Relaxed structures: amorphous SiO2/HfO2 with an oxide layer of 75% La and 25% Ge

Each slab has the added oxide between SiO2 below and HfO2 above. Learned potentials melted, quenched and relaxed it. DFT then relaxed only its middle, for up to 12 steps.

A slab (Ge2Hf24La6O109Si24), relaxed in r2SCAN:
165
Lattice="10.5 0 0 0 10.5 0 0 0 29" pbc="T T F"
O 4.016 4.548 5.086
O 1.372 5.433 5.205
O 9.2 5.596 5.158
O 5.059 8.904 5.167
O 6.581 5.103 5.292
O 3.246 7.139 5.265
O 7.426 7.683 5.331
O 5.934 2.507 5.45
O 7.062 10.428 5.404
O 2.529 9.743 5.544
O 8.515 2.015 5.553
O 0.161 3.307 5.726
Si 2.9 5.617 5.673
Si 7.759 6.128 5.74
Si 5.436 4.038 5.757
Si 3.629 8.592 5.837
Si 6.535 8.962 5.833
O 0.315 0.647 5.856
Si 0.003 4.905 5.879
Si 7.073 1.446 5.983
Si 9.963 1.967 6.256
Si 1.467 10.311 6.629
O 2.956 5.472 7.299
O 0.84 8.974 7.347
O 5.168 4.098 7.373
O 7.894 6.068 7.351
O 10.377 5.223 7.478
O 3.792 8.636 7.473
O 6.391 8.9 7.472
O 7.075 1.338 7.602
O 2.117 0.875 7.703
O 5.305 6.587 7.832
O 9.82 1.981 7.876
Si 4.356 5.309 8.097
O 4.625 1.343 8.181
Si 5.158 8.145 8.214
Si 9.157 5.873 8.331
Si 10.456 8.752 8.709
O 9.688 7.335 8.84
O 9.405 10.046 8.828
Si 3.137 1.363 8.87
Si 6.081 1.512 8.853
Si 9.699 1.078 9.176
O 6.571 2.959 9.441
O 2.716 2.724 9.542
O 8.644 4.791 9.46
O 4.154 5.205 9.646
O 5.25 8.533 9.785
O 3.005 0.154 9.975
O 6.335 0.427 10.01
O 0.963 8.925 9.952
Si 7.832 3.59 10.188
O 8.921 2.12 10.308
O 0.456 0.999 10.352
Si 1.676 10.158 10.73
Si 6.021 9.55 10.844
La 2.488 4.516 10.964
O 0.285 3.709 11.187
O 7.537 8.971 11.206
Si 10.332 2.252 11.419
O 7.49 3.912 11.691
O 5.222 9.747 12.213
O 1.829 9.903 12.25
O 4.921 4.151 12.607
O 3.529 6.343 12.661
Ge 8.011 8.136 12.683
O 10.222 1.552 12.822
Si 6.417 3.556 12.928
O 9.658 7.826 12.977
O 6.375 1.973 13.148
O 6.769 6.942 13.12
La 3.488 8.525 13.246
O 2.458 4.151 13.32
Si 3.847 5.006 13.536
O 6.979 4.333 14.186
O 7.643 8.985 14.319
Si 0.044 1.544 14.47
La 6.19 0.496 14.796
Ge 6.52 7.532 14.799
O 1.655 1.466 14.901
O 10.175 3.027 15.013
O 5.08 8.44 15.017
O 9.894 0.231 15.07
O 3.958 5.136 15.108
O 2.062 9.311 15.066
La 10.101 8.413 15.217
La 1.8 4.253 15.602
Si 2.357 0.228 15.76
La 8.269 4.074 15.858
O 3.879 0.803 15.96
O 0.519 6.274 16.007
O 7.496 6.732 15.987
O 7.433 1.814 16.116
O 1.792 0.117 17.318
O 9.376 8.012 17.745
O 5.82 0.216 17.759
O 2.195 2.639 17.761
O 2.396 5.326 17.756
O 9.102 5.44 17.818
O 9.241 0.248 17.892
O 5.661 2.737 17.888
O 9.313 2.781 17.882
O 5.727 5.463 17.852
O 2.262 7.843 17.892
O 5.683 7.949 17.926
Hf 4.119 1.443 17.987
Hf 0.495 6.582 18.011
Hf 7.508 1.394 18.112
Hf 7.42 6.679 18.133
Hf 0.392 1.403 18.232
Hf 4.016 6.615 18.245
Hf 5.729 9.34 19.341
O 3.846 10.412 19.297
Hf 2.272 3.991 19.362
Hf 5.734 4.074 19.392
Hf 9.207 4.111 19.415
Hf 2.18 9.186 19.369
Hf 9.245 9.28 19.358
O 0.519 5.133 19.474
O 7.456 5.208 19.649
O 0.561 10.441 19.608
O 7.476 10.398 19.613
O 3.979 5.2 19.696
O 0.522 2.635 19.843
O 3.941 2.63 19.785
O 7.49 2.669 19.787
O 0.473 7.891 19.817
O 7.544 7.912 19.779
O 3.96 7.91 19.853
O 2.235 3.792 21.489
O 5.737 3.794 21.489
O 9.236 3.792 21.488
O 2.234 9.045 21.501
O 5.737 9.043 21.499
O 9.234 9.044 21.504
O 2.236 1.264 21.688
O 5.733 1.265 21.689
O 9.234 1.265 21.69
O 2.235 6.518 21.693
O 5.734 6.517 21.692
O 9.235 6.517 21.694
Hf 0.485 2.379 21.97
Hf 3.984 2.378 21.973
Hf 7.483 2.379 21.971
Hf 0.485 7.632 21.986
Hf 3.986 7.63 21.983
Hf 7.485 7.631 21.984
Hf 2.234 5.04 23.075
Hf 5.734 5.04 23.075
Hf 9.234 5.039 23.075
Hf 2.235 10.295 23.083
Hf 5.734 10.293 23.082
Hf 9.233 10.297 23.084
O 0.484 3.744 23.445
O 3.986 3.744 23.446
O 7.487 3.745 23.445
O 0.485 0.94 23.5
O 3.983 0.938 23.503
O 7.482 0.94 23.501
O 0.485 6.184 23.504
O 3.983 6.184 23.505
O 7.482 6.185 23.504
O 0.486 8.998 23.46
O 3.989 8.996 23.457
O 7.483 8.998 23.46

A slab (Ge2Hf24La6O109Si24), relaxed in r2SCAN:
165
Lattice="10.5 0 0 0 10.5 0 0 0 30" pbc="T T F"
O 6.726 3.791 5.435
O 4.233 2.712 5.505
O 1.91 1.123 5.894
O 9.252 4.657 5.931
Si 5.255 3.833 6.12
O 4.84 5.424 6.099
O 0.233 6.815 6.248
O 0.331 9.541 6.27
Si 3.357 1.663 6.421
Si 7.985 3.82 6.463
O 4.16 0.255 6.649
O 8.543 8.26 6.724
O 8.288 2.269 6.781
Si 10.364 5.351 6.886
Si 10.164 8.204 6.883
Si 1.011 0.326 6.996
O 1.026 4.237 7.029
O 6.202 9.382 7.123
O 4.175 7.852 7.255
Si 4.406 6.244 7.465
Si 4.647 9.438 7.502
O 10.489 1.35 7.701
O 2.946 2.609 7.702
O 5.408 3.419 7.717
Si 7.622 9.087 7.776
O 7.623 4.59 7.853
O 3.037 5.492 7.855
Si 8.918 1.454 8.02
Si 2.288 4.052 8.03
O 8.337 10.475 8.113
O 1.908 10.267 8.22
O 9.9 5.67 8.419
O 10.433 8.205 8.497
Si 6.268 4.406 8.706
O 5.475 5.844 8.673
O 4.267 9.809 9.043
O 7.386 8.302 9.162
O 8.599 2.178 9.417
Si 10.288 6.881 9.425
O 1.792 3.998 9.566
Si 2.764 10.102 9.594
O 1.156 6.524 10.147
O 6.683 3.825 10.173
O 2.628 0.943 10.491
O 9.18 7.175 10.619
Si 7.741 2.671 10.66
Si 1.841 5.162 10.709
Si 7.794 8.055 10.68
O 2.432 8.887 10.664
O 6.918 1.423 11.249
O 3.328 5.434 11.214
O 6.612 7.169 11.336
O 7.912 9.438 11.499
O 8.895 3.082 11.761
O 1.003 4.697 12.03
Si 2.237 1.148 12.057
O 0.624 1.387 12.141
Si 2.83 8.716 12.237
Si 7.351 0.244 12.315
O 4.303 8.057 12.453
Si 9.746 2.017 12.737
Si 5.702 7.263 12.653
O 3.113 2.265 12.796
O 2.749 10.251 12.832
O 8.691 0.826 13.087
O 5.483 5.727 13.194
O 1.804 7.821 13.178
O 6.115 0.05 13.273
La 3.23 4.553 13.277
La 9.997 5.187 13.684
O 6.616 7.924 13.811
O 10.015 2.867 14.066
O 7.717 4.621 14.448
La 4.654 1.312 14.512
Si 6.163 5.005 14.564
O 5.19 3.732 14.74
O 1.576 4.707 14.83
Ge 1.434 8 14.918
O 0.153 6.889 15.403
Si 6.714 7.688 15.412
O 1.006 9.591 15.387
O 5.981 6.231 15.673
La 8.56 2.671 15.962
O 2.616 7.321 16.006
O 8.156 7.902 15.98
O 3.055 1.139 16.09
O 6.554 1.107 16.089
O 5.771 8.832 16.187
Hf 1.289 5.483 16.597
Hf 1.446 0.332 16.823
O 10.165 1.257 16.834
O 10.014 4.41 16.775
Ge 6.617 10.19 17.039
O 2.984 5.397 17.708
La 4.062 7.735 17.901
La 9.309 7.892 17.961
O 8.083 10.062 17.964
O 2.781 10.063 18.285
O 8.231 2.734 18.417
O 8.155 5.967 18.492
O 0.429 6.096 18.49
O 0.282 9.879 18.514
O 5.521 10.022 18.455
O 5.441 2.673 18.649
O 2.931 2.657 18.663
O 5.403 6.027 18.681
Hf 9.498 1.044 18.907
O 0.216 2.715 18.883
Hf 9.44 4.452 18.897
Hf 4.085 1.04 19.041
Hf 4.204 4.343 18.968
O 2.652 7.848 19.756
O 7.913 8.072 19.917
Hf 6.847 2.706 20.143
Hf 6.836 6.229 20.086
Hf 1.54 9.628 20.127
O 7.926 0.899 20.247
Hf 1.614 2.743 20.243
Hf 1.476 6.278 20.234
Hf 6.737 9.628 20.226
O 2.718 4.587 20.333
O 7.956 4.395 20.388
O 2.696 0.893 20.485
O 0.171 0.876 20.622
O 5.383 0.948 20.639
O 5.435 4.384 20.647
O 0.168 4.549 20.628
O 0.279 7.971 20.647
O 5.489 8.018 20.621
O 1.352 2.713 22.29
O 6.602 2.716 22.289
O 1.349 6.204 22.291
O 6.601 6.206 22.291
O 1.348 9.704 22.287
O 6.597 9.709 22.286
O 4.074 2.706 22.49
O 9.323 2.707 22.484
O 4.072 6.204 22.491
O 9.322 6.206 22.487
O 4.069 9.702 22.484
O 9.321 9.707 22.478
Hf 5.183 0.954 22.771
Hf 10.435 0.957 22.77
Hf 5.189 4.456 22.777
Hf 10.438 4.457 22.774
Hf 5.184 7.954 22.773
Hf 10.434 7.956 22.77
Hf 2.599 2.703 23.877
Hf 7.85 2.705 23.874
Hf 2.598 6.201 23.879
Hf 7.85 6.206 23.876
Hf 2.597 9.7 23.874
Hf 7.849 9.706 23.87
O 1.301 0.957 24.244
O 6.553 0.96 24.243
O 1.301 7.953 24.246
O 6.553 7.96 24.244
O 3.742 0.948 24.297
O 8.994 0.954 24.295
O 1.305 4.456 24.252
O 3.747 4.452 24.303
O 6.556 4.459 24.253
O 8.997 4.455 24.297
O 3.743 7.953 24.301
O 8.994 7.959 24.295

A slab (Ge2Hf24La6O109Si24), relaxed in r2SCAN:
165
Lattice="10.5 0 0 0 10.5 0 0 0 30" pbc="T T F"
O 2.177 1.953 5.189
O 4.917 3.121 5.451
O 10.025 1.533 5.607
O 7.594 2.522 5.703
O 1.139 9.95 5.708
O 7.888 10.375 5.836
Si 1.027 1.058 5.967
Si 3.613 2.255 5.961
O 4.228 0.771 6.135
O 7.317 7.693 6.233
Si 8.544 1.323 6.251
Si 6.32 3.353 6.288
O 6.665 4.953 6.295
O 0.892 7.412 6.447
O 9.104 5.886 6.568
O 3.289 8.769 6.587
O 0.946 4.78 6.789
Si 1.653 8.799 6.756
Si 7.343 9.203 6.836
Si 7.544 6.204 6.875
Si 0.102 6.146 7.097
Si 4.272 9.977 7.105
O 5.803 9.532 7.227
O 3.107 3.1 7.262
O 1.308 1.248 7.572
O 6.145 2.661 7.766
Si 2.081 4.221 7.797
O 8.712 1.345 7.896
O 8.376 9.32 8.116
O 3.034 5.487 8.152
O 1.35 9.315 8.297
O 3.615 0.023 8.49
O 7.179 6.339 8.454
Si 2.012 0.276 8.684
O 10.498 6.438 8.677
Si 8.544 0.18 9.02
O 1.39 3.785 9.196
Si 5.947 3.028 9.372
O 5.202 4.448 9.351
Si 3.972 5.456 9.465
O 4.692 6.881 9.5
Si 6.295 7.015 9.662
O 6.353 8.628 9.768
O 9.797 10.348 9.939
O 7.323 0.409 10.065
O 4.89 2.001 10.087
Si 0.059 6.924 10.206
O 1.735 0.347 10.264
O 7.228 3.184 10.385
O 1.003 8.202 10.52
Si 1.574 4.42 10.684
O 9.108 7.408 10.681
O 3.045 5.135 10.759
Si 0.559 9.785 10.755
Si 6.605 9.718 10.917
O 0.496 5.592 11.042
O 6.776 6.508 11.137
Si 4.878 1.489 11.627
O 5.318 10.399 11.646
O 1.384 3.194 11.679
Si 7.983 7.358 11.827
Si 7.436 2.893 12.028
O 7.508 8.935 12.057
O 3.414 1.532 12.329
O 0.375 9.892 12.321
O 8.532 1.803 12.378
O 5.925 2.363 12.498
Si 2.169 2.497 12.903
O 7.656 4.268 12.896
O 8.558 6.707 13.174
O 2.811 3.743 13.72
La 2.379 9.719 13.729
O 1.299 1.486 13.803
La 9.623 0.576 13.972
Si 8.42 5.233 13.974
O 2.865 7.624 14.312
O 9.885 4.793 14.498
O 0.547 9.12 14.861
La 0.831 6.635 15.034
O 7.467 5.603 15.281
O 8.309 2.605 15.436
Ge 2.963 3.698 15.479
O 3.981 2.215 15.8
O 4.209 4.842 15.835
La 4.33 7.269 16.133
O 3.096 9.996 16.102
O 10.336 0.995 16.249
La 6.343 3.608 16.195
O 1.39 3.812 16.18
O 6.055 8.872 16.318
Hf 9.962 2.938 16.456
O 9.67 7.457 16.548
Ge 3.672 0.902 16.935
O 2.147 6.888 17.005
La 0.74 9.533 17.094
Hf 8.124 6.477 17.188
O 8.952 4.646 17.378
O 6.114 5.942 17.469
O 5.197 0.848 17.833
O 2.422 1.286 18.067
Hf 6.148 9.473 18.114
O 9.548 2.443 18.378
O 7.684 8.193 18.512
O 5.991 3.423 18.583
O 4.491 8.334 18.633
Hf 2.027 6.31 18.905
O 7.525 0.511 18.989
O 0.802 8 18.988
O 0.626 5.015 19.166
O 3.841 5.494 19.172
Hf 5.754 5.3 19.31
Hf 9.367 4.229 19.387
O 7.926 5.774 19.431
O 0.497 0.113 19.549
Hf 5.99 1.716 19.756
Hf 9.229 1.052 19.97
Hf 2.172 1.32 20.031
O 4.06 2.332 20.274
O 7.844 2.778 20.28
O 5.491 10.103 20.315
O 0.575 2.574 20.375
Hf 7.97 7.807 20.451
Hf 4.224 8.62 20.599
Hf 0.657 8.781 20.72
O 9.139 9.499 20.707
O 2.569 9.865 20.733
O 5.941 7.056 20.799
O 2.426 7.167 20.841
O 9.671 6.956 20.93
O 5.92 4.438 21.516
O 9.449 4.353 21.669
O 2.469 4.394 21.761
O 9.31 1.695 21.991
O 6.022 1.932 21.978
O 2.401 1.91 22.066
Hf 4.167 3.322 22.147
Hf 0.757 3.402 22.239
Hf 7.679 3.356 22.249
O 0.697 7.805 22.602
O 4.199 7.804 22.597
O 7.711 7.801 22.601
Hf 2.469 6.271 22.799
Hf 5.973 6.269 22.799
Hf 9.469 6.268 22.801
O 0.718 5.282 23.298
O 4.219 5.285 23.296
O 7.717 5.278 23.306
O 0.702 10.376 23.279
O 4.207 10.377 23.267
O 7.702 10.372 23.282
Hf 2.449 0.977 23.816
Hf 5.95 0.976 23.828
Hf 9.448 0.974 23.826
O 0.707 2.312 23.981
O 4.206 2.312 23.983
O 7.709 2.308 23.999
Hf 0.705 8.708 24.408
Hf 4.205 8.713 24.402
Hf 7.708 8.704 24.409
O 2.458 7.457 24.54
O 5.959 7.459 24.537
O 9.459 7.453 24.546
O 2.461 9.899 25.119
O 5.948 9.897 25.128
O 9.454 9.894 25.128

A slab (Ge2Hf24La6O109Si24), relaxed in r2SCAN:
165
Lattice="10.5 0 0 0 10.5 0 0 0 29" pbc="T T F"
O 7.251 0.693 5.203
O 0.292 7.362 5.233
O 4.544 0.043 5.286
O 9.718 9.804 5.318
O 3.735 7.748 5.428
O 1.915 9.595 5.358
O 5.562 2.706 5.676
O 0.119 4.393 5.651
Si 5.759 1.071 5.84
Si 0.486 8.895 5.803
Si 3.477 9.357 5.808
Si 8.717 0.44 5.934
O 9.642 1.796 5.933
O 4.323 5.068 5.933
Si 0.344 5.976 6.13
Si 3.5 6.407 6.39
Si 5.507 4.121 6.548
Si 10.071 3.192 6.645
O 1.92 6.02 6.607
O 6.832 5.11 6.68
O 9.479 6.137 7.059
O 5.866 0.78 7.436
O 8.721 3.647 7.41
O 0.529 8.757 7.437
O 3.595 9.379 7.437
O 8.28 10.356 7.406
Si 8.234 5.179 7.547
O 4.152 6.838 7.817
O 6.113 8.684 7.822
O 0.654 3.058 7.861
O 5.189 3.599 8.056
Si 6.819 10.139 8.089
Si 4.563 8.34 8.241
O 0.574 0.648 8.433
Si 0.458 9.596 8.809
Si 1.178 2.068 8.984
O 2.825 2.164 8.98
O 7.809 5.642 9.021
Si 4.287 2.933 9.27
O 6.931 10.341 9.65
O 1.839 9.356 9.73
O 4.396 8.742 9.803
O 9.902 8.966 9.867
O 5.348 1.961 9.985
O 8.08 2.146 10.036
O 0.311 2.436 10.318
O 3.799 4.065 10.338
Si 6.761 1.264 10.418
Si 7.96 5.631 10.647
Si 3.161 9.392 10.651
Si 9.304 2.816 10.887
O 9.011 4.405 10.945
O 8.761 6.982 11.081
Si 10.004 7.949 11.154
O 0.885 7.082 11.323
O 6.572 5.756 11.422
O 3.264 0.233 11.522
O 6.629 0.852 11.929
Si 3.507 4.256 11.897
O 3.081 8.325 11.913
O 3.222 5.837 12.168
O 9.277 2.182 12.366
O 2.2 3.474 12.442
Si 2.123 7.054 12.398
O 9.928 8.88 12.522
O 4.766 3.674 12.76
La 5.56 7.233 12.914
La 1.481 10.229 13.192
O 7.245 3.605 13.27
La 5.176 1.061 13.454
O 7.287 8.495 13.497
Si 8.454 2.584 13.715
Si 5.871 4.076 13.94
O 1.824 7.331 13.902
Si 1.836 3.178 14.023
Ge 8.909 8.564 14.007
O 0.993 1.789 14.052
O 7.724 1.314 14.36
O 5.602 5.555 14.411
O 3.21 10.379 14.527
O 3.254 2.615 14.695
O 9.376 3.352 14.738
O 1.435 4.441 14.907
O 9.489 7.249 14.991
O 5.692 2.998 15.217
O 9.401 9.844 15.167
O 4.204 7.871 15.428
O 5.837 10.367 15.447
La 2.784 6.175 16.023
Hf 4.173 9.652 16.105
Hf 7.652 0.431 16.202
Ge 4.189 2.843 16.184
La 9.453 4.952 16.313
La 0.442 1.615 16.491
Hf 9.78 8.273 16.854
O 3.888 1.341 17.014
O 8.697 1.988 17.015
O 3.866 4.257 17.096
O 0.735 6.659 17.198
O 0.761 9.687 17.206
O 8.409 6.774 17.414
O 8.159 9.362 17.367
O 0.5 3.807 17.684
O 6.772 0.802 18.016
O 7.565 4.42 17.963
O 4.101 9.498 18.1
O 3.9 6.483 18.388
O 0.695 1.326 18.678
Hf 7.612 2.62 18.739
O 9.984 8.198 18.968
Hf 4.141 1.149 19.118
O 5.437 2.794 19.114
Hf 7.569 6.122 19.09
Hf 4.088 4.443 19.234
Hf 0.727 6.62 19.241
O 6.406 7.919 19.249
Hf 7.424 9.693 19.281
Hf 0.702 9.879 19.286
O 2.867 2.744 19.354
Hf 0.727 3.125 19.51
Hf 4.153 8.09 19.476
O 2.069 8.075 19.58
O 9.229 2.8 19.77
O 2.102 5.17 19.849
O 2.534 0.128 19.936
O 5.798 5.381 19.902
O 9.432 5.699 19.851
O 9.221 10.462 19.872
O 5.676 0.009 19.986
O 0.575 4.015 21.506
O 4.075 4.013 21.503
O 7.572 4.016 21.506
O 0.577 9.266 21.503
O 4.073 9.262 21.504
O 7.572 9.265 21.501
O 0.575 1.292 21.698
O 4.074 1.289 21.699
O 7.574 1.291 21.698
O 0.573 6.54 21.697
O 4.074 6.538 21.698
O 7.573 6.54 21.698
Hf 2.323 0.175 21.989
Hf 5.823 0.175 21.989
Hf 9.324 0.178 21.985
Hf 2.323 5.424 21.987
Hf 5.823 5.424 21.989
Hf 9.323 5.426 21.989
Hf 0.575 2.76 23.089
Hf 4.075 2.759 23.087
Hf 7.574 2.76 23.089
Hf 0.575 8.011 23.085
Hf 4.074 8.008 23.088
Hf 7.574 8.011 23.085
O 2.324 1.61 23.516
O 5.825 1.61 23.515
O 9.324 1.612 23.513
O 2.325 4.051 23.46
O 5.821 4.051 23.461
O 9.324 4.054 23.462
O 2.323 6.86 23.512
O 5.824 6.86 23.514
O 9.324 6.863 23.513
O 2.323 9.301 23.461
O 5.824 9.302 23.46
O 9.323 9.304 23.455

A slab (Ge2Hf24La6O109Si24), relaxed in r2SCAN:
165
Lattice="10.5 0 0 0 10.5 0 0 0 29" pbc="T T F"
O 6.674 5.241 5.039
O 9.338 4.465 5.18
O 5.724 2.921 5.283
O 8.583 6.984 5.269
O 5.652 0.36 5.413
O 3.814 4.537 5.494
O 0.122 8.522 5.511
O 7.84 9.416 5.507
O 0.932 2.723 5.556
Si 5.435 4.437 5.738
Si 8.158 5.497 5.669
O 5.369 8.294 5.659
O 1.144 0.239 5.754
O 3.397 1.702 5.846
O 3.029 6.829 5.875
Si 9.041 8.372 5.925
Si 5.002 1.686 6.029
Si 0.051 3.935 6.134
Si 6.322 9.556 6.073
Si 1.845 1.586 6.256
O 1.177 5.092 6.356
O 2.973 9.179 6.4
Si 1.333 9.261 6.357
Si 2.759 5.348 6.457
Si 4.019 7.942 6.491
O 5.596 4.886 7.3
O 8.157 5.403 7.296
O 9.838 3.473 7.528
O 8.956 8.503 7.547
O 5.412 1.902 7.574
O 6.14 9.698 7.691
O 1.737 1.59 7.876
O 4.577 7.365 7.928
O 0.969 8.95 7.914
O 3.217 5.222 8.04
Si 8.679 4.283 8.347
Si 4.744 5.787 8.353
O 9.903 0.354 8.609
Si 9.995 9.21 8.559
O 7.448 3.324 8.805
Si 6.065 2.449 8.983
Si 0.842 1.002 9.104
Si 5.61 10.12 9.101
O 4.026 10.357 9.066
O 9.312 4.992 9.644
O 6.362 0.967 9.716
O 4.99 3.241 9.932
O 5.209 6.151 9.874
O 9.867 8.498 9.964
O 1.671 10.438 10.04
O 0.483 2.232 10.071
O 5.94 8.906 10.154
O 3.403 8.195 10.368
Si 3.146 9.846 10.373
Si 4.927 7.637 10.585
Si 9.9 5.214 11.126
O 2.805 2.619 11.408
Si 1.186 2.734 11.424
O 0.811 4.331 11.445
Si 4.325 3.251 11.492
O 10.445 6.662 11.531
Si 9.889 8.395 11.604
O 3.853 10.388 11.694
O 9.43 10.102 11.794
O 5.325 7.498 12.146
O 4.137 4.689 12.209
O 8.446 7.859 12.218
La 6.011 0.192 12.29
O 8.961 4.654 12.321
O 5.414 2.44 12.381
O 0.782 8.743 12.494
O 0.465 2.038 12.727
Ge 9.648 0.777 13.034
O 8.079 1.573 12.951
O 2.523 6.84 13.271
Hf 4.415 6.183 13.521
La 7.362 3.581 13.662
O 6.402 5.611 13.7
Hf 7.209 7.513 13.656
Si 1.547 8.047 13.714
La 0.513 5.121 13.844
O 7.234 9.573 14.045
O 0.463 7.297 14.704
O 5.297 7.703 14.707
O 2.182 9.151 14.712
O 9.888 0.444 14.759
O 4.822 0.104 14.975
O 9.261 4.334 15.168
O 8.319 7.165 15.218
O 1.783 3.903 15.529
O 3.903 5.652 15.527
Hf 6.6 10.338 15.702
O 4.332 3.115 15.854
O 6.785 1.851 16.11
Si 3.231 4.299 16.146
Hf 3.24 10.056 16.125
La 10.357 9.064 16.234
La 0.007 2.225 16.518
Hf 8.562 5.683 16.57
O 1.546 0.367 16.704
Hf 5.385 7.242 16.665
O 6.488 8.855 16.941
Ge 5.359 2.322 17.018
O 6.653 5.654 17.065
O 3.579 8.368 17.201
O 9.155 0.365 17.54
O 4.397 0.845 17.522
O 8.992 4.03 17.746
O 9.533 7.082 17.657
O 3.132 4.475 17.757
O 5.66 3.018 18.569
O 5.097 6.942 18.673
O 0.818 2.933 18.777
O 1.328 8.02 18.915
Hf 3.281 7.683 19.184
O 6.524 0.348 19.268
Hf 8.455 0.365 19.358
Hf 2.345 4.036 19.491
Hf 9.733 3.967 19.54
La 6.045 5.077 19.508
Hf 4.643 0.705 19.586
Hf 10.135 7.268 19.564
O 0.725 5.404 19.654
O 8.995 9.056 20.015
O 3.698 9.452 19.987
O 8.746 2.245 20.086
O 3.428 2.31 20.079
O 3.384 5.749 20.107
O 8.606 5.711 20.065
O 4.851 0.494 21.729
O 10.102 0.502 21.734
O 4.845 3.997 21.724
O 10.096 4.011 21.73
O 4.852 7.492 21.732
O 10.104 7.517 21.741
O 2.321 0.501 21.926
O 7.571 0.501 21.93
O 2.315 4 21.917
O 7.568 4.007 21.924
O 2.322 7.503 21.929
O 7.574 7.505 21.936
Hf 3.432 2.251 22.206
Hf 8.681 2.256 22.21
Hf 3.436 5.75 22.207
Hf 8.686 5.755 22.22
Hf 3.437 9.251 22.212
Hf 8.69 9.256 22.224
Hf 0.848 0.504 23.319
Hf 6.097 0.499 23.317
Hf 0.848 4.004 23.314
Hf 6.093 4 23.312
Hf 0.853 7.505 23.324
Hf 6.099 7.498 23.32
O 1.991 2.255 23.736
O 4.796 2.251 23.683
O 7.238 2.252 23.735
O 10.047 2.263 23.684
O 1.998 5.75 23.735
O 4.8 5.743 23.686
O 7.243 5.748 23.745
O 10.055 5.76 23.694
O 4.802 9.247 23.69
O 1.997 9.256 23.741
O 7.243 9.252 23.747
O 10.053 9.263 23.705

A slab (Ge2Hf24La6O109Si24), relaxed in r2SCAN:
165
Lattice="10.5 0 0 0 10.5 0 0 0 29" pbc="T T F"
O 9.456 5.36 5.064
O 6.75 5.894 5.086
O 4.896 7.964 5.06
O 4.37 0.25 5.361
O 1.628 4.806 5.447
O 0.571 7.324 5.361
O 4.18 5.397 5.518
O 2.514 9.02 5.462
Si 5.356 6.507 5.679
O 6.089 2.103 5.827
O 3.513 2.834 5.805
Si 0.357 5.767 5.8
Si 4.083 9.208 5.784
O 0.042 10.028 5.814
Si 8.049 5.33 5.891
Si 1.043 8.726 6.021
Si 3.06 4.377 6.119
Si 4.574 1.642 6.178
O 7.927 3.803 6.399
O 8.487 1.21 6.596
Si 7.349 2.369 6.808
Si 9.803 0.37 7.018
O 8.207 6.273 7.211
O 5.62 6.753 7.262
O 0.142 5.611 7.42
O 4.476 9.098 7.365
O 1.114 8.47 7.613
O 0.369 1.413 7.723
O 2.906 4.525 7.742
O 4.504 1.344 7.783
O 9.441 9.755 8.147
Si 4.758 7.742 8.199
O 6.78 2.412 8.344
Si 9.351 6.058 8.325
O 3.315 7.041 8.366
Si 0.017 8.71 8.771
O 9.406 7.541 8.898
Si 2.916 5.574 8.968
Si 3.849 1.451 9.252
Si 0.902 1.568 9.255
O 2.422 2.172 9.263
O 8.944 5.193 9.583
O 5.444 8.22 9.619
O 1.235 0.035 9.787
Si 6.481 1.865 9.82
O 1.602 5.71 9.824
O 6.482 0.193 9.888
O 3.878 10.431 9.887
O 4.229 5.246 9.981
O 4.928 2.278 10.143
O 10.339 2.293 10.134
O 0.299 8.51 10.419
Si 5.248 9.716 10.374
O 7.365 2.369 11.043
La 8.15 7.667 11.054
Si 4.999 5.963 11.189
Si 1.197 9.679 11.187
O 6.545 5.927 11.298
La 9.278 3.791 11.399
O 2.362 8.86 11.903
La 1.647 6.271 11.984
O 5.404 9.491 11.951
O 1.203 3.892 12.091
O 9.459 6.343 12.241
O 4.08 6.782 12.16
O 0.417 0.009 12.305
O 8.405 9.667 12.255
La 6.753 0.975 12.946
O 3.366 1.717 13.158
Ge 2.258 3.095 13.195
Si 9.559 10.354 13.192
O 3.459 4.442 13.467
O 9.04 1.35 13.607
La 3.899 8.669 13.743
O 9.219 4.296 13.859
Ge 9.476 6.013 14.043
O 0.614 6.723 14.103
O 5.921 2.563 14.199
O 9.737 9.432 14.487
O 1.538 2.763 14.735
O 5.005 0.086 14.84
Si 4.006 5.069 14.9
O 5.567 5.452 14.859
Hf 4.283 2.034 14.982
O 3.187 6.487 15.043
O 8.258 6.809 14.969
O 5.762 8.277 15.365
La 10.005 2.882 15.5
O 2.195 9.112 15.595
Hf 1.444 7.106 15.937
O 3.756 3.862 15.998
Si 5.853 9.769 16.027
O 7.381 10.271 15.977
Hf 6.585 6.549 16.141
O 10.472 5.378 16.163
O 0.305 0.444 16.418
Hf 9.245 9.588 16.402
O 2.897 1.111 16.666
Si 1.816 10.333 16.68
O 10.274 7.971 16.768
O 5.491 2.153 16.942
O 7.664 4.958 17.227
O 5.064 9.849 17.411
O 8.692 2.201 17.488
O 5.127 6.527 17.51
O 7.945 7.727 17.622
Hf 9.507 6.177 17.668
O 1.641 6.626 17.827
Hf 6.856 3.175 17.896
Hf 3.687 2.593 17.989
O 1.732 9.574 18.105
O 2.04 3.549 18.496
O 8.94 10.235 18.554
O 5.162 3.927 18.823
Si 8.79 1.333 18.888
O 9.919 4.76 19.017
Hf 4.976 5.899 19.303
Hf 1.695 7.949 19.283
Hf 4.673 10.06 19.359
O 7.305 1.832 19.466
Hf 8.068 8.434 19.511
O 3.684 1.381 19.553
O 10.104 7.45 19.631
O 10.107 1.904 19.754
Hf 0.737 3.716 19.83
O 6.514 9.477 19.759
O 3.131 6.381 19.892
O 6.749 6.736 19.875
O 3.376 8.828 19.934
O 1.442 5.235 21.471
O 4.948 5.235 21.473
O 8.442 5.232 21.474
O 1.442 10.484 21.47
O 4.952 10.484 21.472
O 8.442 10.483 21.475
O 1.441 2.508 21.663
O 4.944 2.51 21.665
O 8.441 2.507 21.671
O 1.443 7.759 21.662
O 4.946 7.759 21.666
O 8.444 7.758 21.668
Hf 3.193 1.395 21.954
Hf 6.692 1.392 21.959
Hf 10.191 1.393 21.957
Hf 3.194 6.645 21.954
Hf 6.694 6.643 21.958
Hf 10.192 6.644 21.956
Hf 1.443 3.979 23.052
Hf 4.944 3.979 23.055
Hf 8.442 3.978 23.058
Hf 1.445 9.229 23.053
Hf 4.947 9.229 23.055
Hf 8.445 9.228 23.057
O 3.195 0.021 23.423
O 6.694 0.019 23.433
O 10.193 0.021 23.43
O 3.192 5.271 23.424
O 6.692 5.269 23.431
O 10.191 5.271 23.428
O 3.191 2.831 23.478
O 6.69 2.828 23.485
O 10.194 2.83 23.482
O 3.194 8.081 23.48
O 6.695 8.078 23.484
O 10.196 8.081 23.48
